Relaxed structures from a DFT study of SH on Se's site in free-standing monolayer 2H-WSe2

They can include metastable forms and reference structures, such as a clean host or a free molecule. Learned potentials proposed many of the starting structures, and made any amorphous part.

A slab (HSSe71W36, charge -2, net moment 1 μB), relaxed in r2SCAN+rVV10:
109
Lattice="19.7951 0 0 -9.8975 17.143 0 0 0 19" pbc="T T F"
Se -0.111 1.888 7.685
Se -4.879 16.159 7.84
Se 6.608 1.889 7.9
Se 9.892 1.902 7.921
Se 13.175 1.901 7.906
Se 16.474 1.926 7.921
Se -1.665 4.774 7.895
Se 1.67 4.752 7.915
Se 4.965 4.763 7.917
Se 8.25 4.76 7.925
Se 11.539 4.764 7.924
Se 14.827 4.768 7.911
Se -3.298 7.616 7.921
Se 0.001 7.603 7.916
Se 3.297 7.619 7.906
Se 6.605 7.621 7.927
Se 9.895 7.624 7.922
Se 13.19 7.628 7.926
Se -4.945 10.479 7.922
Se -1.641 10.471 7.918
Se 1.655 10.468 7.925
Se 4.953 10.47 7.926
Se 8.253 10.487 7.924
Se 11.548 10.492 7.926
Se -6.591 13.349 7.925
Se -3.282 13.322 7.924
Se 0.01 13.323 7.915
Se 3.303 13.329 7.922
Se 6.603 13.338 7.924
Se 9.903 13.353 7.913
Se -8.237 16.222 7.922
Se -1.634 16.186 7.926
Se 1.654 16.185 7.918
Se 4.94 16.192 7.909
Se 8.227 16.199 7.887
Se 3.265 1.933 7.967
H 1.504 0.998 9.525
W -1.565 2.817 9.545
W 1.344 2.802 9.55
W 13.197 0.002 9.58
W 16.485 0.001 9.566
W 19.709 0.124 9.55
W 8.237 2.839 9.586
W 5.016 2.875 9.582
W 11.542 2.851 9.584
W 14.797 2.87 9.576
W -0.001 5.696 9.569
W 3.347 5.737 9.582
W 6.602 5.713 9.588
W 9.896 5.72 9.588
W 13.191 5.717 9.584
W 16.473 5.704 9.577
W -4.944 8.575 9.586
W -1.645 8.568 9.583
W 1.653 8.556 9.584
W 4.936 8.562 9.588
W 8.257 8.582 9.589
W 11.536 8.582 9.588
W -6.589 11.44 9.586
W -3.289 11.418 9.586
W 0.005 11.425 9.586
W 3.305 11.426 9.587
W 6.603 11.431 9.587
W 9.897 11.448 9.586
W -8.253 14.3 9.579
W -4.923 14.311 9.582
W -1.628 14.275 9.584
W 1.649 14.279 9.584
W 4.95 14.295 9.581
W 8.256 14.31 9.579
W -6.427 17.053 9.57
W -3.304 17.125 9.582
W 0.014 17.14 9.584
S -0.122 1.894 11.226
Se 3.235 1.932 11.165
Se 9.894 1.901 11.25
Se 16.504 1.929 11.205
Se -1.655 4.743 11.233
Se 1.656 4.723 11.219
Se 11.543 4.762 11.248
Se 14.834 4.763 11.248
Se -3.294 7.607 11.243
Se 0 7.589 11.242
Se 13.192 7.625 11.247
Se 1.654 10.466 11.246
Se 4.952 10.472 11.249
Se 11.549 10.495 11.248
Se -3.284 13.325 11.244
Se 3.305 13.333 11.247
Se 6.607 13.347 11.241
Se -6.595 13.357 11.24
Se -8.253 16.248 11.208
Se -1.636 16.187 11.242
Se 1.658 16.187 11.248
Se 4.953 16.201 11.243
Se 8.243 16.226 11.245
Se 6.602 1.886 11.267
Se 13.184 1.9 11.255
Se 4.959 4.759 11.252
Se 8.25 4.757 11.25
Se 3.292 7.613 11.265
Se 6.604 7.621 11.251
Se 9.896 7.624 11.255
Se -4.944 10.479 11.251
Se -1.64 10.468 11.252
Se 8.253 10.49 11.252
Se 0.01 13.325 11.255
Se 9.903 13.362 11.25
Se -4.891 16.166 11.315

A slab (HSSe71W36, charge -2, net moment 3 μB), relaxed in r2SCAN+rVV10:
109
Lattice="19.7951 0 0 -9.8975 17.143 0 0 0 19" pbc="T T F"
Se -0.1 1.969 7.71
Se -4.884 16.155 7.825
Se 3.285 1.909 7.919
Se 6.604 1.886 7.884
Se 9.891 1.904 7.905
Se 13.183 1.908 7.895
Se 16.463 1.915 7.88
Se -1.674 4.792 7.879
Se 1.648 4.772 7.881
Se 4.947 4.758 7.899
Se 8.242 4.759 7.908
Se 11.536 4.766 7.908
Se 14.831 4.773 7.897
Se -3.307 7.634 7.895
Se -0.004 7.625 7.895
Se 3.297 7.621 7.894
Se 6.598 7.619 7.908
Se 9.891 7.625 7.903
Se 13.189 7.63 7.908
Se -4.95 10.486 7.905
Se -1.642 10.478 7.901
Se 1.654 10.476 7.906
Se 4.954 10.476 7.91
Se 8.25 10.48 7.907
Se 11.549 10.485 7.908
Se -6.579 13.341 7.884
Se -3.282 13.325 7.907
Se 0.011 13.33 7.895
Se 3.305 13.334 7.907
Se 6.597 13.336 7.891
Se 9.902 13.338 7.899
Se -8.259 16.203 7.92
Se -1.632 16.184 7.907
Se 1.656 16.187 7.901
Se 4.947 16.194 7.894
Se 8.246 16.189 7.884
W 16.494 0.01 9.546
W -0.088 0.197 9.527
H 1.539 1.025 9.502
W 1.443 2.846 9.527
W -1.638 2.856 9.524
W -0.01 5.716 9.546
W -6.436 17.049 9.548
W 9.911 -0.001 9.567
W 13.198 0.007 9.562
W 8.232 2.84 9.567
W 4.994 2.86 9.558
W 11.543 2.855 9.567
W 14.827 2.866 9.556
W 3.307 5.725 9.559
W 6.591 5.711 9.568
W 9.889 5.724 9.57
W 13.188 5.721 9.566
W 16.48 5.732 9.556
W -4.946 8.58 9.567
W -1.655 8.572 9.562
W 1.652 8.565 9.563
W 4.938 8.564 9.569
W 8.249 8.573 9.571
W 11.536 8.577 9.57
W -3.29 11.421 9.567
W 0.005 11.435 9.567
W 3.303 11.429 9.568
W 6.602 11.446 9.569
W 9.899 11.438 9.568
W -6.59 11.454 9.568
W -8.226 14.246 9.559
W -4.932 14.302 9.562
W -1.626 14.276 9.567
W 1.648 14.283 9.567
W 4.961 14.291 9.563
W 8.244 14.271 9.559
W -3.303 17.123 9.562
Se 3.254 1.91 11.166
Se 6.594 1.886 11.241
Se 9.892 1.903 11.23
Se 13.194 1.908 11.229
Se 16.495 1.919 11.205
S -0.109 1.974 11.15
Se 1.634 4.743 11.208
Se -1.662 4.762 11.206
Se 4.938 4.752 11.225
Se 8.24 4.756 11.229
Se 11.54 4.765 11.228
Se 14.84 4.768 11.223
Se -3.302 7.624 11.23
Se -0.005 7.608 11.22
Se 3.291 7.613 11.234
Se 6.595 7.617 11.231
Se 9.891 7.624 11.237
Se 13.193 7.627 11.228
Se -4.949 10.485 11.23
Se -1.642 10.473 11.23
Se 1.653 10.472 11.227
Se 4.954 10.476 11.228
Se 8.25 10.483 11.232
Se 11.55 10.488 11.229
Se -6.582 13.349 11.242
Se -3.286 13.328 11.224
Se 0.011 13.33 11.239
Se 3.308 13.337 11.226
Se 6.601 13.346 11.237
Se 9.903 13.348 11.226
Se -8.275 16.23 11.165
Se -1.636 16.186 11.224
Se 1.66 16.19 11.231
Se 4.961 16.204 11.22
Se 8.264 16.216 11.206
Se -4.897 16.163 11.29

A slab (HSSe71W36, charge +1), relaxed in HSE06:
109
Lattice="19.7233 0 0 -9.8616 17.0809 0 0 0 19" pbc="T T F"
Se -0.028 1.915 7.795
Se 3.314 1.916 7.845
Se -8.219 16.1 7.844
Se 8.211 16.131 7.85
Se 6.58 1.902 7.872
Se 9.86 1.902 7.874
Se 13.141 1.902 7.868
Se 16.421 1.902 7.852
Se 8.215 4.75 7.879
Se 11.499 4.749 7.875
Se -1.655 4.757 7.853
Se 1.641 4.752 7.852
Se 4.933 4.754 7.872
Se 14.783 4.75 7.866
Se -3.295 7.596 7.869
Se -0.004 7.596 7.867
Se 3.284 7.592 7.877
Se 6.572 7.596 7.879
Se 9.856 7.594 7.879
Se 13.142 7.595 7.875
Se -4.935 10.437 7.874
Se -1.647 10.44 7.874
Se 1.641 10.44 7.875
Se 4.928 10.44 7.878
Se 8.212 10.438 7.878
Se 11.5 10.438 7.878
Se -6.575 13.278 7.871
Se -3.289 13.284 7.874
Se -0.003 13.286 7.873
Se 3.284 13.286 7.874
Se 6.572 13.287 7.874
Se 9.855 13.278 7.87
Se -4.923 16.128 7.858
Se -1.644 16.134 7.874
Se 1.64 16.134 7.873
Se 4.924 16.133 7.865
W 6.567 0.002 9.534
W 9.86 0.005 9.536
W 13.148 0.006 9.531
W 16.44 0.007 9.518
W 19.703 0.02 9.505
H 1.645 0.949 9.48
W -1.643 2.846 9.5
W 8.217 2.849 9.539
W 1.616 2.854 9.506
W 4.937 2.856 9.532
W 11.503 2.851 9.536
W 14.79 2.85 9.526
W -0.004 5.687 9.52
W 3.277 5.685 9.533
W 6.57 5.698 9.541
W 9.858 5.697 9.541
W 13.145 5.696 9.535
W 16.432 5.694 9.527
W -1.649 8.538 9.532
W 1.638 8.539 9.535
W 4.927 8.541 9.541
W 8.214 8.543 9.543
W 11.5 8.542 9.541
W 14.788 8.541 9.536
W -3.293 11.386 9.536
W -0.004 11.388 9.536
W 3.284 11.389 9.538
W 6.572 11.39 9.54
W 9.855 11.389 9.539
W 13.147 11.387 9.538
W -4.937 14.24 9.533
W -1.647 14.236 9.536
W 1.641 14.236 9.535
W 4.929 14.24 9.533
W 8.221 14.247 9.53
W 11.5 14.224 9.53
W -6.56 17.073 9.521
S -0.036 1.918 11.02
Se 3.286 1.914 11.195
Se 6.572 1.9 11.198
Se 9.862 1.9 11.2
Se 13.151 1.902 11.194
Se 16.447 1.905 11.178
Se -1.645 4.731 11.179
Se 1.626 4.729 11.189
Se 4.925 4.748 11.199
Se 8.214 4.747 11.203
Se 11.504 4.747 11.2
Se 14.792 4.745 11.192
Se -3.29 7.587 11.195
Se -0.007 7.582 11.191
Se 3.278 7.586 11.197
Se 6.569 7.595 11.205
Se 9.858 7.594 11.205
Se 13.146 7.592 11.2
Se -4.934 10.437 11.2
Se -1.647 10.436 11.197
Se 1.639 10.437 11.198
Se 4.926 10.441 11.201
Se 8.213 10.442 11.204
Se 11.501 10.441 11.202
Se -6.578 13.286 11.197
Se -3.292 13.286 11.196
Se -0.003 13.287 11.198
Se 3.286 13.29 11.197
Se 6.575 13.296 11.195
Se 9.855 13.289 11.197
Se -8.233 16.125 11.194
Se -4.934 16.134 11.2
Se -1.647 16.135 11.196
Se 1.644 16.136 11.195
Se 4.936 16.142 11.189
Se 8.223 16.155 11.187

A slab (HSSe71W36, net moment 1 μB), relaxed in HSE06:
109
Lattice="19.7233 0 0 -9.8616 17.0809 0 0 0 19" pbc="T T F"
Se -0.085 1.947 7.755
Se 16.395 1.906 7.832
Se 1.633 4.748 7.823
Se -1.671 4.776 7.831
Se 14.772 4.756 7.848
Se -0.001 7.595 7.847
Se -4.839 16.079 7.775
Se 4.928 16.132 7.847
Se 8.21 16.14 7.823
Se 3.279 1.872 7.86
Se 6.578 1.882 7.855
Se 9.86 1.894 7.855
Se 13.133 1.9 7.851
Se 4.924 4.728 7.852
Se 8.21 4.739 7.861
Se 11.493 4.749 7.857
Se -3.297 7.604 7.851
Se 3.289 7.58 7.857
Se 6.573 7.586 7.858
Se 9.856 7.595 7.859
Se 13.139 7.6 7.857
Se -4.928 10.442 7.855
Se -1.632 10.432 7.853
Se 1.654 10.432 7.855
Se 4.938 10.434 7.858
Se 8.222 10.442 7.858
Se 11.507 10.448 7.861
Se -6.559 13.29 7.855
Se -3.262 13.265 7.858
Se 0.019 13.275 7.854
Se 3.299 13.279 7.855
Se 6.585 13.29 7.858
Se 9.873 13.3 7.852
Se -1.613 16.12 7.858
Se 1.655 16.125 7.854
Se -8.198 16.152 7.861
W 13.153 0.002 9.513
W 16.436 0.009 9.499
W 19.662 0.082 9.483
H 1.532 1.011 9.461
W 4.932 2.834 9.51
W 8.216 2.835 9.518
W 11.497 2.849 9.517
W 1.542 2.859 9.483
W 14.774 2.856 9.508
W 18.045 2.867 9.478
W -0.008 5.689 9.498
W 3.27 5.669 9.51
W 6.562 5.687 9.518
W 9.853 5.696 9.52
W 13.138 5.7 9.516
W 16.419 5.705 9.508
W -1.643 8.536 9.513
W 1.644 8.532 9.514
W 4.932 8.534 9.518
W 8.216 8.542 9.52
W 11.499 8.547 9.52
W 14.787 8.547 9.517
W -6.565 11.395 9.518
W -3.274 11.372 9.518
W 0.013 11.379 9.518
W 3.297 11.382 9.518
W 6.581 11.389 9.518
W 9.862 11.402 9.518
W -8.205 14.239 9.51
W -4.897 14.238 9.514
W -1.619 14.22 9.518
W 1.657 14.228 9.518
W 4.939 14.238 9.514
W 8.231 14.261 9.51
W -6.382 16.971 9.502
W -3.274 17.049 9.514
W 0.019 17.078 9.518
S -0.093 1.952 11.013
Se 3.251 1.872 11.135
Se -8.212 16.176 11.134
Se 6.569 1.881 11.173
Se 9.861 1.894 11.181
Se 13.143 1.901 11.175
Se 16.426 1.91 11.159
Se -1.659 4.748 11.159
Se 1.618 4.723 11.173
Se 4.915 4.723 11.174
Se 8.208 4.738 11.177
Se 11.497 4.748 11.18
Se 14.782 4.751 11.174
Se -3.292 7.595 11.175
Se -0.002 7.579 11.17
Se 3.283 7.572 11.172
Se 6.571 7.585 11.18
Se 9.857 7.595 11.182
Se 13.142 7.598 11.18
Se -4.928 10.441 11.181
Se -1.632 10.428 11.179
Se 1.653 10.427 11.178
Se 4.938 10.434 11.18
Se 8.223 10.445 11.181
Se 11.507 10.451 11.177
Se -6.563 13.298 11.173
Se -3.265 13.268 11.175
Se 0.019 13.274 11.182
Se 3.302 13.282 11.179
Se 6.59 13.298 11.172
Se 9.873 13.31 11.174
Se -4.85 16.085 11.245
Se -1.617 16.122 11.176
Se 1.659 16.127 11.179
Se 4.941 16.14 11.171
Se 8.225 16.165 11.174

A slab (HSSe71W36, charge +1), relaxed in rev-vdW-DF2:
109
Lattice="19.8263 0 0 -9.9132 17.1701 0 0 0 19" pbc="T T F"
Se -0.027 1.923 7.773
Se 3.337 1.926 7.821
Se 16.508 1.91 7.835
Se -1.661 4.781 7.835
Se 1.653 4.777 7.833
Se -8.261 16.179 7.822
Se -4.949 16.211 7.842
Se 8.255 16.211 7.833
Se 6.619 1.911 7.853
Se 9.916 1.91 7.858
Se 13.213 1.91 7.854
Se 4.964 4.778 7.852
Se 8.264 4.772 7.859
Se 11.564 4.771 7.859
Se 14.864 4.773 7.851
Se -3.308 7.634 7.854
Se -0.001 7.636 7.85
Se 3.306 7.631 7.857
Se 6.611 7.634 7.86
Se 9.913 7.631 7.861
Se 13.215 7.631 7.859
Se -4.958 10.49 7.858
Se -1.654 10.494 7.858
Se 1.653 10.493 7.858
Se 4.957 10.492 7.861
Se 8.26 10.489 7.86
Se 11.565 10.489 7.86
Se -6.606 13.344 7.853
Se 9.909 13.344 7.853
Se -3.305 13.353 7.858
Se 0 13.355 7.859
Se 3.304 13.354 7.858
Se 6.609 13.353 7.857
Se -1.651 16.217 7.858
Se 1.651 16.217 7.858
Se 4.952 16.215 7.851
W 6.603 0.003 9.535
W 9.913 0.004 9.54
W 13.219 0.004 9.536
W 16.528 0.006 9.522
W 19.81 0.018 9.505
H 1.661 0.949 9.481
W -1.649 2.86 9.502
W 1.629 2.866 9.505
W 4.966 2.87 9.532
W 8.264 2.864 9.541
W 11.567 2.864 9.54
W 14.871 2.863 9.531
W -3.305 5.722 9.531
W -0.002 5.715 9.521
W 3.3 5.714 9.533
W 6.611 5.726 9.541
W 9.914 5.724 9.543
W 13.217 5.724 9.54
W -1.655 8.582 9.536
W 1.651 8.581 9.537
W 4.958 8.582 9.542
W 8.262 8.585 9.544
W 11.565 8.584 9.543
W 14.869 8.583 9.54
W -3.308 11.445 9.54
W -0.001 11.446 9.54
W 3.305 11.447 9.541
W 6.612 11.447 9.542
W 9.912 11.444 9.541
W 13.217 11.444 9.541
W -4.963 14.312 9.536
W -1.654 14.31 9.54
W 1.652 14.309 9.54
W 4.959 14.311 9.537
W 8.267 14.317 9.533
W 11.563 14.296 9.532
W -6.596 17.163 9.52
S -0.032 1.926 11.034
Se 3.306 1.924 11.215
Se 6.609 1.91 11.219
Se 9.916 1.91 11.223
Se 13.223 1.91 11.219
Se 16.538 1.913 11.202
Se -1.648 4.754 11.202
Se 1.639 4.751 11.208
Se 4.955 4.772 11.219
Se 8.262 4.77 11.224
Se 11.568 4.77 11.224
Se 14.873 4.768 11.217
Se -3.303 7.625 11.219
Se -0.002 7.62 11.213
Se 3.3 7.623 11.218
Se 6.609 7.631 11.225
Se 9.914 7.631 11.227
Se 13.218 7.629 11.224
Se -4.957 10.49 11.224
Se -1.653 10.489 11.22
Se 1.651 10.489 11.221
Se 4.957 10.493 11.223
Se 8.261 10.493 11.226
Se 11.565 10.492 11.224
Se -6.61 13.353 11.22
Se -3.308 13.356 11.219
Se -0.001 13.355 11.222
Se 3.307 13.357 11.221
Se 6.614 13.362 11.218
Se 9.91 13.355 11.219
Se -8.274 16.207 11.215
Se -4.962 16.219 11.219
Se -1.655 16.219 11.219
Se 1.655 16.219 11.22
Se 4.965 16.224 11.213
Se 8.271 16.237 11.208

A slab (HSSe71W36, net moment 1 μB), relaxed in rev-vdW-DF2:
109
Lattice="19.8263 0 0 -9.9132 17.1701 0 0 0 19" pbc="T T F"
Se -0.054 1.939 7.746
Se 3.314 1.908 7.821
Se 6.61 1.902 7.836
Se 9.909 1.908 7.841
Se 13.205 1.911 7.837
Se 16.494 1.915 7.818
Se -1.673 4.79 7.818
Se 1.649 4.774 7.809
Se 4.953 4.766 7.837
Se 8.255 4.768 7.844
Se 11.556 4.774 7.842
Se 14.856 4.777 7.833
Se -3.314 7.64 7.836
Se -0.004 7.634 7.834
Se 3.302 7.629 7.84
Se 6.605 7.633 7.843
Se 9.907 7.635 7.843
Se 13.209 7.637 7.842
Se -4.959 10.496 7.841
Se -1.651 10.493 7.838
Se 1.653 10.493 7.842
Se 4.956 10.493 7.842
Se 8.258 10.495 7.843
Se 11.563 10.499 7.844
Se -6.604 13.356 7.836
Se -3.302 13.352 7.844
Se 0.003 13.353 7.839
Se 3.305 13.354 7.842
Se 6.61 13.358 7.841
Se 9.914 13.36 7.837
Se -8.255 16.208 7.821
Se -4.913 16.191 7.771
Se -1.649 16.215 7.844
Se 1.652 16.215 7.838
Se 4.952 16.218 7.834
Se 8.255 16.217 7.809
W 9.919 0 9.522
W 13.216 0.004 9.518
W 16.53 0.008 9.503
W 19.779 0.06 9.487
H 1.662 0.945 9.468
W 1.577 2.873 9.487
W 4.961 2.859 9.514
W 8.255 2.856 9.522
W 11.559 2.865 9.522
W 14.859 2.87 9.513
W 18.161 2.869 9.483
W -0.003 5.713 9.503
W 3.289 5.711 9.514
W 6.601 5.723 9.522
W 9.906 5.728 9.525
W 13.211 5.727 9.521
W 16.51 5.729 9.513
W -1.657 8.585 9.518
W 1.649 8.581 9.519
W 4.953 8.584 9.523
W 8.257 8.587 9.525
W 11.558 8.59 9.525
W 14.864 8.589 9.522
W -3.302 11.442 9.522
W -0.001 11.446 9.522
W 3.307 11.445 9.523
W -6.606 11.455 9.522
W 6.608 11.45 9.523
W 9.909 11.454 9.522
W -8.256 14.306 9.514
W -4.954 14.333 9.517
W -1.646 14.305 9.521
W 1.652 14.309 9.522
W 4.959 14.313 9.519
W 8.264 14.328 9.515
W -6.492 17.103 9.504
W -3.324 17.156 9.517
S -0.062 1.944 11.025
Se 3.285 1.907 11.18
Se 6.6 1.901 11.2
Se 9.909 1.907 11.204
Se 13.215 1.911 11.199
Se 16.524 1.918 11.183
Se 1.634 4.748 11.196
Se -1.66 4.762 11.183
Se 4.944 4.76 11.197
Se 8.252 4.766 11.203
Se 11.559 4.772 11.204
Se 14.865 4.772 11.199
Se -3.309 7.632 11.199
Se -0.005 7.618 11.192
Se 3.297 7.621 11.198
Se 6.603 7.631 11.205
Se 9.907 7.635 11.207
Se 13.212 7.635 11.204
Se -4.958 10.496 11.204
Se -1.651 10.489 11.203
Se 1.651 10.489 11.201
Se 4.956 10.493 11.205
Se 8.258 10.498 11.205
Se 11.563 10.502 11.203
Se -6.608 13.365 11.2
Se -3.305 13.355 11.196
Se 0.002 13.353 11.204
Se 3.307 13.357 11.201
Se 6.614 13.367 11.198
Se 9.915 13.37 11.197
Se -8.269 16.234 11.18
Se -1.653 16.217 11.197
Se 1.656 16.217 11.203
Se 4.966 16.227 11.192
Se 8.271 16.243 11.196
Se -4.926 16.199 11.254

A slab (HSSe71W36, charge -1), relaxed in rev-vdW-DF2:
109
Lattice="19.8263 0 0 -9.9132 17.1701 0 0 0 19" pbc="T T F"
Se -4.88 16.172 7.617
Se -0.087 1.958 7.721
Se 3.293 1.855 7.841
Se 6.602 1.881 7.823
Se 9.908 1.905 7.823
Se 13.198 1.91 7.824
Se 16.479 1.916 7.804
Se 4.947 4.741 7.823
Se -1.681 4.802 7.804
Se 1.646 4.768 7.794
Se 8.245 4.756 7.836
Se 11.549 4.774 7.83
Se 14.847 4.782 7.82
Se -3.316 7.647 7.824
Se -0.003 7.634 7.82
Se 3.304 7.618 7.831
Se 6.605 7.626 7.831
Se 9.905 7.636 7.832
Se 13.205 7.643 7.83
Se -4.957 10.498 7.823
Se -1.645 10.493 7.823
Se 1.658 10.489 7.83
Se 4.962 10.49 7.831
Se 8.264 10.499 7.831
Se 11.569 10.513 7.836
Se -6.589 13.373 7.823
Se 0.007 13.35 7.822
Se 3.31 13.351 7.83
Se 6.62 13.361 7.831
Se 9.932 13.376 7.823
Se 1.655 16.209 7.823
Se 4.953 16.217 7.82
Se 8.259 16.222 7.794
Se -8.221 16.252 7.841
Se -3.31 13.358 7.851
Se -1.658 16.219 7.851
H 1.543 1.016 9.449
W 9.937 0.008 9.509
W 13.216 -0.001 9.505
W 16.525 0.009 9.489
W 19.769 0.09 9.473
W 4.95 2.839 9.501
W 8.263 2.839 9.509
W 1.545 2.866 9.473
W 11.552 2.863 9.509
W 14.849 2.873 9.499
W 18.139 2.882 9.468
W -0.007 5.716 9.489
W 3.29 5.695 9.502
W 6.589 5.714 9.51
W 9.899 5.725 9.512
W 13.204 5.731 9.508
W 16.502 5.735 9.499
W -1.652 8.586 9.505
W 1.651 8.576 9.506
W 4.955 8.579 9.511
W 8.256 8.588 9.513
W 11.556 8.596 9.512
W 14.861 8.595 9.509
W -3.3 11.422 9.509
W 0.006 11.446 9.509
W 3.312 11.442 9.51
W -6.589 11.456 9.509
W 6.613 11.45 9.511
W 9.912 11.468 9.509
W -8.245 14.325 9.501
W -1.633 14.297 9.509
W 1.655 14.303 9.509
W 4.963 14.314 9.506
W 8.278 14.335 9.502
W -4.952 14.435 9.504
W -6.324 17.006 9.493
W -3.412 17.103 9.504
S -0.097 1.963 11.023
Se 3.264 1.855 11.134
Se -8.235 16.278 11.134
Se 6.593 1.88 11.188
Se 9.909 1.904 11.196
Se 13.209 1.91 11.185
Se 16.51 1.92 11.168
Se 1.63 4.741 11.184
Se 4.938 4.736 11.186
Se -1.669 4.773 11.168
Se 8.242 4.754 11.186
Se 11.553 4.772 11.19
Se 14.856 4.777 11.185
Se -3.311 7.637 11.185
Se -0.004 7.617 11.18
Se 3.299 7.609 11.182
Se 6.602 7.623 11.191
Se 9.905 7.635 11.193
Se 13.208 7.64 11.19
Se -4.956 10.498 11.196
Se -1.645 10.489 11.193
Se 1.656 10.485 11.187
Se 4.961 10.49 11.191
Se 8.264 10.502 11.191
Se 11.569 10.516 11.186
Se -6.593 13.382 11.188
Se -3.314 13.36 11.164
Se 0.006 13.351 11.196
Se 3.313 13.354 11.187
Se 6.625 13.37 11.182
Se 9.933 13.387 11.186
Se -1.662 16.221 11.164
Se 1.659 16.211 11.193
Se 4.966 16.226 11.18
Se 8.275 16.249 11.184
Se -4.894 16.179 11.383
